Relaxed point defects in SrAl3 (Cmcm)

Each is one defect in a periodic cell, named by the atoms that it adds and removes. Nearby atoms may have rearranged, and its site needn't be the most stable one. Unless it was free, the lattice is the bulk crystal's, which may come from another functional.

One interstitial H atom (Al12HSr4), relaxed in r2SCAN with the lattice free:
17
Lattice="-2.2346 9.5595 0.0013 -6.7048 9.5587 -4.4888 -13.4109 19.1184 0.0039" pbc="T T T"
Sr -6.665 11.573 -3.376
Al -8.89 14.355 -3.348
Al -11.128 15.872 -3.317
Al -11.104 18.487 -3.341
Sr -13.371 21.134 -3.263
Al -15.596 23.914 -3.296
Al -17.832 25.431 -3.316
Al -17.796 28.045 -3.295
Al -2.211 3.251 -1.079
Al -4.485 10.179 -1.076
Al -8.855 12.876 -1.077
Al -6.636 14.363 -1.073
Sr -8.92 17.08 -1.076
H -12.97 19.85 -1.072
Al -11.22 19.783 -1.074
Al -13.382 23.897 -1.071
Sr -15.577 26.729 -1.07
